Relaxed structures from a DFT study of NF3 adsorbed on bare NiSi(010), in the setting Pnma, whose b is the shortest axis

They can include metastable forms and reference structures, such as a clean host or a free molecule. Learned potentials proposed many of the starting structures, and made any amorphous part.

A slab (F3NNi40Si40), relaxed in r2SCAN+rVV10 with the first 32 atoms held:
84
Lattice="10.1792 0 0 0 11.0949 0 0 0 24" pbc="T T F"
Si 4.181 0.468 5
Si 9.271 0.468 5
Si 1.636 2.305 5
Si 6.726 2.305 5
Ni 5.048 3.819 5
Ni 10.138 3.819 5
Ni 2.503 4.502 5
Ni 7.593 4.502 5
Si 4.181 6.016 5
Si 9.271 6.016 5
Si 1.636 7.853 5
Si 6.726 7.853 5
Ni 5.048 9.367 5
Ni 10.138 9.367 5
Ni 2.503 10.049 5
Ni 7.593 10.049 5
Ni 2.586 1.046 6.674
Ni 7.676 1.046 6.674
Ni 0.041 1.728 6.674
Ni 5.131 1.728 6.674
Si 3.453 3.242 6.674
Si 8.543 3.242 6.674
Si 0.908 5.079 6.674
Si 5.998 5.079 6.674
Ni 2.586 6.593 6.674
Ni 7.676 6.593 6.674
Ni 0.041 7.276 6.674
Ni 5.131 7.276 6.674
Si 3.453 8.79 6.674
Si 8.543 8.79 6.674
Si 0.908 10.627 6.674
Si 5.998 10.627 6.674
Si 4.186 5.857 8.198
Si 9.269 5.853 8.198
Si 1.637 8.019 8.2
Si 6.715 8.014 8.203
Ni 2.473 4.411 8.34
Si 4.159 0.567 8.414
Si 9.266 0.565 8.42
Si 1.623 2.213 8.412
Si 6.714 2.212 8.415
Ni 5.031 3.73 8.374
Ni 10.117 3.727 8.371
Ni 7.561 4.407 8.357
Ni 5.004 9.469 8.378
Ni 10.115 9.469 8.379
Ni 2.482 10.141 8.37
Ni 7.579 10.143 8.364
Ni 2.585 6.608 9.622
Ni 7.672 6.61 9.642
Ni 0.04 7.25 9.634
Ni 5.11 7.266 9.649
Si 0.892 5.147 9.918
Si 5.969 5.164 9.921
Si 8.511 8.705 9.911
Si 3.373 8.724 9.98
Ni 2.548 1.121 10.229
Ni 7.639 1.103 10.229
Ni 0.011 1.671 10.238
Ni 5.083 1.685 10.225
Si 3.48 3.342 10.164
Si 8.584 3.318 10.172
Si 1.027 10.514 10.224
Si 6.06 10.553 10.157
Ni 7.555 4.937 11.526
Ni 2.47 4.962 11.543
Ni 5.027 8.948 11.506
Ni 10.098 8.919 11.503
Si 4.135 11.088 11.547
Si 9.229 0.003 11.575
Si 1.591 2.774 11.633
Si 6.678 2.759 11.621
Ni 4.975 4.182 11.608
Ni 10.065 4.192 11.615
Si 4.292 6.409 11.612
Si 9.351 6.413 11.597
Si 1.686 7.374 11.572
Si 6.819 7.456 11.605
Ni 7.526 9.678 11.614
Ni 2.444 9.597 11.837
N 2.093 10.003 13.806
F 1.756 0.222 14.126
F 1.086 9.299 14.442
F 3.163 9.778 14.657

A slab (F3NNi40Si40), relaxed in r2SCAN+rVV10 with the first 32 atoms held:
84
Lattice="10.1792 0 0 0 11.0949 0 0 0 24" pbc="T T F"
Si 4.181 0.468 5
Si 9.271 0.468 5
Si 1.636 2.305 5
Si 6.726 2.305 5
Ni 5.048 3.819 5
Ni 10.138 3.819 5
Ni 2.503 4.502 5
Ni 7.593 4.502 5
Si 4.181 6.016 5
Si 9.271 6.016 5
Si 1.636 7.853 5
Si 6.726 7.853 5
Ni 5.048 9.367 5
Ni 10.138 9.367 5
Ni 2.503 10.049 5
Ni 7.593 10.049 5
Ni 2.586 1.046 6.674
Ni 7.676 1.046 6.674
Ni 0.041 1.728 6.674
Ni 5.131 1.728 6.674
Si 3.453 3.242 6.674
Si 8.543 3.242 6.674
Si 0.908 5.079 6.674
Si 5.998 5.079 6.674
Ni 2.586 6.593 6.674
Ni 7.676 6.593 6.674
Ni 0.041 7.276 6.674
Ni 5.131 7.276 6.674
Si 3.453 8.79 6.674
Si 8.543 8.79 6.674
Si 0.908 10.627 6.674
Si 5.998 10.627 6.674
Si 4.183 5.866 8.21
Si 9.27 5.865 8.209
Si 1.637 8.005 8.21
Si 6.726 8.002 8.21
Si 4.164 0.562 8.42
Si 9.255 0.562 8.421
Si 1.621 2.212 8.42
Si 6.71 2.213 8.418
Ni 5.03 3.734 8.371
Ni 10.119 3.733 8.375
Ni 2.474 4.412 8.352
Ni 7.562 4.413 8.351
Ni 5.018 9.456 8.352
Ni 10.108 9.459 8.356
Ni 2.484 10.137 8.373
Ni 7.574 10.135 8.371
Ni 2.587 6.61 9.66
Ni 7.675 6.609 9.665
Ni 0.041 7.26 9.659
Ni 5.131 7.259 9.665
Si 0.886 5.156 9.926
Si 5.976 5.152 9.929
Si 3.43 8.717 9.93
Si 8.518 8.715 9.926
Ni 2.54 1.098 10.237
Ni 7.626 1.097 10.233
Ni 5.085 1.678 10.232
Ni 10.171 1.678 10.236
Si 3.485 3.322 10.163
Si 8.563 3.319 10.163
Si 0.94 10.549 10.171
Si 6.024 10.549 10.161
Ni 2.467 4.931 11.537
Ni 7.554 4.927 11.541
Ni 5.011 8.943 11.539
Ni 10.098 8.941 11.534
Si 4.136 0.022 11.627
Si 9.214 0.022 11.621
Si 1.584 2.761 11.615
Si 6.675 2.75 11.637
Ni 4.972 4.174 11.613
Ni 10.056 4.174 11.606
Si 4.275 6.4 11.615
Si 9.36 6.401 11.61
Si 1.724 7.465 11.608
Si 6.816 7.469 11.615
Ni 2.43 9.69 11.62
Ni 7.513 9.695 11.609
N 1.356 0.53 14.328
F 1.768 10.309 14.493
F 2.401 1.222 14.907
F 0.376 0.64 15.289

A slab (F3NNi40Si40), relaxed in r2SCAN+rVV10 with the first 32 atoms held:
84
Lattice="10.1792 0 0 0 11.0949 0 0 0 24" pbc="T T F"
Si 4.181 0.468 5
Si 9.271 0.468 5
Si 1.636 2.305 5
Si 6.726 2.305 5
Ni 5.048 3.819 5
Ni 10.138 3.819 5
Ni 2.503 4.502 5
Ni 7.593 4.502 5
Si 4.181 6.016 5
Si 9.271 6.016 5
Si 1.636 7.853 5
Si 6.726 7.853 5
Ni 5.048 9.367 5
Ni 10.138 9.367 5
Ni 2.503 10.049 5
Ni 7.593 10.049 5
Ni 2.586 1.046 6.674
Ni 7.676 1.046 6.674
Ni 0.041 1.728 6.674
Ni 5.131 1.728 6.674
Si 3.453 3.242 6.674
Si 8.543 3.242 6.674
Si 0.908 5.079 6.674
Si 5.998 5.079 6.674
Ni 2.586 6.593 6.674
Ni 7.676 6.593 6.674
Ni 0.041 7.276 6.674
Ni 5.131 7.276 6.674
Si 3.453 8.79 6.674
Si 8.543 8.79 6.674
Si 0.908 10.627 6.674
Si 5.998 10.627 6.674
Si 4.165 5.795 8.147
Si 9.264 5.811 8.159
Si 1.613 8.07 8.155
Si 6.715 8.092 8.16
Si 4.188 0.591 8.418
Si 9.266 0.6 8.441
Si 1.62 2.195 8.413
Si 6.721 2.209 8.403
Ni 5.02 3.692 8.361
Ni 10.117 3.705 8.36
Ni 2.455 4.363 8.39
Ni 7.563 4.375 8.374
Ni 4.989 9.501 8.384
Ni 10.092 9.508 8.398
Ni 2.49 10.166 8.374
Ni 7.54 10.204 8.436
Ni 2.553 6.601 9.502
Ni 7.662 6.624 9.512
Ni 5.123 7.24 9.516
Ni 0.024 7.242 9.55
Si 5.962 5.154 9.838
Si 0.835 5.163 9.878
Si 3.419 8.662 9.863
Si 8.493 8.692 9.866
Ni 7.686 1.227 10.146
Ni 2.576 1.099 10.198
Si 3.482 3.29 10.231
Si 8.659 3.326 10.25
Si 0.906 10.624 10.199
Ni 0.067 1.673 10.265
Ni 5.122 1.702 10.252
Si 6.49 10.423 10.575
Si 4.223 10.997 11.346
Ni 2.438 4.976 11.427
Ni 7.56 4.967 11.404
Ni 5.052 8.829 11.436
Ni 10.176 8.919 11.412
Si 4.139 6.488 11.5
Si 1.691 7.388 11.501
Ni 2.456 9.654 11.545
Ni 4.972 4.294 11.583
Si 9.128 6.72 11.62
Si 6.594 7.067 11.586
Si 1.523 2.804 11.733
Si 6.681 2.793 11.682
Ni 10.05 4.423 11.684
N 7.64 10.966 11.788
Ni 7.743 8.943 11.934
Si 9.328 11.023 11.925
F 1.922 2.217 13.17
F 6.996 2.273 13.162
F 9.771 0.537 13.324

A slab (F3NNi40Si40), relaxed in rev-vdW-DF2 with the first 32 atoms held:
84
Lattice="10.2708 0 0 0 11.1947 0 0 0 24.216" pbc="T T F"
Si 4.219 0.472 5.045
Si 9.354 0.472 5.045
Si 1.651 2.326 5.045
Si 6.787 2.326 5.045
Ni 5.093 3.853 5.045
Ni 10.229 3.853 5.045
Ni 2.526 4.543 5.045
Ni 7.661 4.543 5.045
Si 4.219 6.07 5.045
Si 9.354 6.07 5.045
Si 1.651 7.924 5.045
Si 6.787 7.924 5.045
Ni 5.093 9.451 5.045
Ni 10.229 9.451 5.045
Ni 2.526 10.139 5.045
Ni 7.661 10.139 5.045
Ni 2.609 1.055 6.734
Ni 7.745 1.055 6.734
Ni 0.041 1.744 6.734
Ni 5.177 1.744 6.734
Si 3.484 3.271 6.734
Si 8.62 3.271 6.734
Si 0.916 5.125 6.734
Si 6.052 5.125 6.734
Ni 2.609 6.652 6.734
Ni 7.745 6.652 6.734
Ni 0.041 7.341 6.734
Ni 5.177 7.341 6.734
Si 3.484 8.869 6.734
Si 8.62 8.869 6.734
Si 0.916 10.723 6.734
Si 6.052 10.723 6.734
Si 4.216 5.929 8.285
Si 9.34 5.925 8.283
Si 1.641 8.073 8.285
Si 6.764 8.065 8.291
Ni 5.074 3.774 8.44
Ni 10.206 3.77 8.439
Ni 2.496 4.455 8.409
Ni 7.63 4.452 8.427
Ni 5.048 9.547 8.448
Ni 10.207 9.55 8.449
Ni 2.502 10.221 8.441
Ni 7.645 10.223 8.429
Si 4.182 0.567 8.481
Si 9.336 0.566 8.489
Si 1.623 2.236 8.481
Si 6.76 2.236 8.482
Ni 2.607 6.672 9.737
Ni 7.739 6.675 9.767
Ni 0.038 7.309 9.753
Ni 5.154 7.326 9.776
Si 0.912 5.182 10
Si 6.035 5.197 10.006
Si 8.599 8.795 9.994
Si 3.415 8.815 10.072
Si 8.659 3.341 10.244
Si 3.51 3.369 10.238
Si 6.115 10.655 10.225
Ni 2.571 1.126 10.302
Ni 7.709 1.108 10.296
Ni 0.012 1.691 10.309
Ni 5.129 1.707 10.289
Si 1.035 10.614 10.298
Ni 7.626 4.929 11.628
Ni 2.492 4.973 11.649
Ni 10.192 9.041 11.6
Ni 5.075 9.083 11.607
Si 4.183 0.042 11.658
Si 9.315 0.044 11.69
Si 6.743 2.735 11.735
Si 1.609 2.762 11.745
Ni 5.031 4.176 11.695
Ni 10.165 4.194 11.7
Si 4.345 6.404 11.738
Si 9.436 6.415 11.716
Si 1.704 7.482 11.689
Si 6.882 7.58 11.727
Ni 7.602 9.805 11.699
Ni 2.473 9.725 11.951
N 2.131 10.129 13.871
F 1.709 0.27 14.203
F 1.153 9.371 14.546
F 3.234 9.98 14.751

A slab (F3NNi40Si40), relaxed in vdW-DF2 with the first 32 atoms held:
84
Lattice="10.5823 0 0 0 11.5342 0 0 0 24.9504" pbc="T T F"
Si 4.347 0.486 5.198
Si 9.638 0.486 5.198
Si 1.701 2.396 5.198
Si 6.992 2.396 5.198
Ni 5.248 3.97 5.198
Ni 10.54 3.97 5.198
Ni 2.602 4.68 5.198
Ni 7.894 4.68 5.198
Si 4.347 6.254 5.198
Si 9.638 6.254 5.198
Si 1.701 8.164 5.198
Si 6.992 8.164 5.198
Ni 5.248 9.738 5.198
Ni 10.54 9.738 5.198
Ni 2.602 10.447 5.198
Ni 7.894 10.447 5.198
Ni 2.688 1.087 6.938
Ni 7.98 1.087 6.938
Ni 0.043 1.796 6.938
Ni 5.334 1.796 6.938
Si 3.59 3.37 6.938
Si 8.881 3.37 6.938
Si 0.944 5.28 6.938
Si 6.236 5.28 6.938
Ni 2.688 6.854 6.938
Ni 7.98 6.854 6.938
Ni 0.043 7.564 6.938
Ni 5.334 7.564 6.938
Si 3.59 9.138 6.938
Si 8.881 9.138 6.938
Si 0.944 11.048 6.938
Si 6.236 11.048 6.938
Si 4.307 0.47 8.641
Si 6.957 2.406 8.644
Si 4.327 6.215 8.633
Si 9.592 6.223 8.618
Si 1.666 8.22 8.613
Si 6.948 8.207 8.627
Si 9.635 0.484 8.684
Si 1.654 2.398 8.651
Ni 5.254 3.986 8.657
Ni 10.541 3.986 8.668
Ni 2.609 4.624 8.697
Ni 7.892 4.639 8.657
Ni 5.24 9.778 8.671
Ni 10.546 9.79 8.675
Ni 2.601 10.432 8.668
Ni 7.904 10.44 8.65
Si 0.926 5.376 10.334
Ni 2.664 6.906 10.272
Ni 7.944 6.916 10.325
Ni 10.573 7.544 10.304
Ni 2.659 1.141 10.4
Ni 7.953 1.129 10.377
Ni 5.303 1.728 10.389
Si 3.626 3.31 10.434
Si 8.91 3.304 10.397
Si 6.255 5.337 10.369
Ni 5.296 7.521 10.357
Si 3.577 9.11 10.428
Si 8.885 9.109 10.369
Si 6.289 11.064 10.398
Ni 0.044 1.716 10.512
Si 1.036 11.042 10.479
Ni 2.561 4.742 11.813
Ni 5.242 4.02 11.913
Ni 10.492 4.079 11.874
Ni 7.888 4.685 11.878
Ni 5.264 9.703 11.904
Ni 10.501 9.705 11.926
Si 4.334 0.258 11.957
Si 4.343 6.162 12.049
Si 1.647 8.135 11.997
Ni 7.867 10.376 11.95
Si 9.571 0.338 12.079
Si 6.986 2.537 12.06
Si 1.657 2.606 12.091
Si 9.614 6.215 12.074
Si 7.012 8.213 12.083
Ni 2.564 10.29 12.221
F 1.947 1.966 13.569
N 2.243 10.668 14.146
F 0.844 10.216 14.497
F 3.044 9.643 14.845

A slab (F3NNi40Si40), relaxed in rev-vdW-DF2 with the first 32 atoms held:
84
Lattice="10.2708 0 0 0 11.1947 0 0 0 24.216" pbc="T T F"
Si 4.219 0.472 5.045
Si 9.354 0.472 5.045
Si 1.651 2.326 5.045
Si 6.787 2.326 5.045
Ni 5.093 3.853 5.045
Ni 10.229 3.853 5.045
Ni 2.526 4.543 5.045
Ni 7.661 4.543 5.045
Si 4.219 6.07 5.045
Si 9.354 6.07 5.045
Si 1.651 7.924 5.045
Si 6.787 7.924 5.045
Ni 5.093 9.451 5.045
Ni 10.229 9.451 5.045
Ni 2.526 10.139 5.045
Ni 7.661 10.139 5.045
Ni 2.609 1.055 6.734
Ni 7.745 1.055 6.734
Ni 0.041 1.744 6.734
Ni 5.177 1.744 6.734
Si 3.484 3.271 6.734
Si 8.62 3.271 6.734
Si 0.916 5.125 6.734
Si 6.052 5.125 6.734
Ni 2.609 6.652 6.734
Ni 7.745 6.652 6.734
Ni 0.041 7.341 6.734
Ni 5.177 7.341 6.734
Si 3.484 8.869 6.734
Si 8.62 8.869 6.734
Si 0.916 10.723 6.734
Si 6.052 10.723 6.734
Si 4.223 5.909 8.263
Si 9.33 5.931 8.279
Si 1.618 8.088 8.261
Si 6.775 8.073 8.297
Si 1.63 2.278 8.44
Ni 5.082 3.756 8.433
Ni 10.202 3.787 8.433
Ni 2.502 4.441 8.435
Ni 7.623 4.447 8.415
Ni 10.181 9.559 8.417
Si 4.203 0.554 8.47
Si 9.3 0.596 8.507
Si 6.769 2.206 8.516
Ni 5.054 9.551 8.471
Ni 2.504 10.223 8.466
Ni 7.634 10.224 8.491
Ni 2.607 6.666 9.671
Ni 0.054 7.304 9.729
Ni 7.734 6.671 9.77
Ni 5.155 7.312 9.751
Si 0.904 5.202 9.985
Si 6.028 5.189 9.988
Si 3.403 8.776 10.024
Si 8.681 8.787 10.043
Si 0.907 10.828 10.089
Ni 2.62 1.147 10.226
Si 8.627 3.332 10.217
Ni 5.141 1.679 10.282
Ni 0.041 1.809 10.271
Si 3.518 3.337 10.257
Si 6.049 10.66 10.295
Ni 7.729 1.073 10.395
Ni 10.156 4.184 11.646
Ni 7.617 4.888 11.602
Ni 2.498 4.968 11.588
Ni 4.985 9.041 11.597
Si 6.727 2.719 11.745
Ni 5.037 4.17 11.685
Si 4.377 6.388 11.734
Si 9.387 6.38 11.723
Si 1.826 7.332 11.74
Si 6.886 7.639 11.699
Ni 7.659 9.863 11.663
Si 4.074 0.03 11.818
Si 1.613 2.722 11.793
Ni 2.292 9.732 11.76
N 0.443 10.387 11.768
Ni 10.178 8.568 11.932
Si 9.354 0.311 11.967
F 4.417 0.624 13.285
F 1.917 2.12 13.265
F 9.345 0.893 13.471

A slab (F3NNi40Si40), relaxed in vdW-DF2 with the first 32 atoms held:
84
Lattice="10.5823 0 0 0 11.5342 0 0 0 24.9504" pbc="T T F"
Si 4.347 0.486 5.198
Si 9.638 0.486 5.198
Si 1.701 2.396 5.198
Si 6.992 2.396 5.198
Ni 5.248 3.97 5.198
Ni 10.54 3.97 5.198
Ni 2.602 4.68 5.198
Ni 7.894 4.68 5.198
Si 4.347 6.254 5.198
Si 9.638 6.254 5.198
Si 1.701 8.164 5.198
Si 6.992 8.164 5.198
Ni 5.248 9.738 5.198
Ni 10.54 9.738 5.198
Ni 2.602 10.447 5.198
Ni 7.894 10.447 5.198
Ni 2.688 1.087 6.938
Ni 7.98 1.087 6.938
Ni 0.043 1.796 6.938
Ni 5.334 1.796 6.938
Si 3.59 3.37 6.938
Si 8.881 3.37 6.938
Si 0.944 5.28 6.938
Si 6.236 5.28 6.938
Ni 2.688 6.854 6.938
Ni 7.98 6.854 6.938
Ni 0.043 7.564 6.938
Ni 5.334 7.564 6.938
Si 3.59 9.138 6.938
Si 8.881 9.138 6.938
Si 0.944 11.048 6.938
Si 6.236 11.048 6.938
Si 9.581 6.129 8.53
Si 1.669 8.302 8.522
Si 1.67 2.404 8.649
Si 4.362 6.136 8.555
Si 6.955 8.267 8.579
Si 4.315 0.526 8.688
Si 9.581 0.554 8.728
Si 6.971 2.325 8.736
Ni 5.266 3.937 8.656
Ni 10.53 3.955 8.671
Ni 2.611 4.587 8.691
Ni 7.88 4.576 8.676
Ni 5.236 9.835 8.729
Ni 10.517 9.841 8.65
Ni 2.6 10.474 8.716
Ni 7.895 10.47 8.716
Ni 2.684 6.89 10.014
Ni 0.021 7.508 9.993
Ni 7.952 6.898 10.157
Ni 5.309 7.499 10.206
Si 6.249 5.346 10.303
Si 0.952 5.405 10.269
Si 3.53 9.016 10.338
Si 0.978 11.171 10.345
Si 8.958 9.033 10.352
Ni 2.693 1.223 10.475
Ni 5.303 1.73 10.506
Ni 0.054 1.814 10.519
Si 3.635 3.407 10.544
Si 8.914 3.358 10.501
Si 6.252 11.084 10.529
Ni 7.991 1.129 10.654
Ni 5.161 9.549 11.849
Ni 10.489 4.294 11.908
Ni 7.921 4.905 11.888
Ni 2.585 5.03 11.882
Ni 7.877 10.238 11.923
Ni 5.243 4.182 11.953
Si 7.018 8.046 12.039
N 0.489 10.636 11.985
Si 4.187 0.126 12.144
Si 6.982 2.743 12.12
Si 1.639 2.799 12.096
Si 9.68 6.533 12.064
Ni 2.447 10.057 12.101
Si 4.531 6.373 12.195
Si 2.057 7.61 12.188
Si 9.682 0.186 12.282
Ni 0.016 8.728 12.277
F 4.514 0.792 13.602
F 1.929 2.155 13.571
F 9.759 0.793 13.792
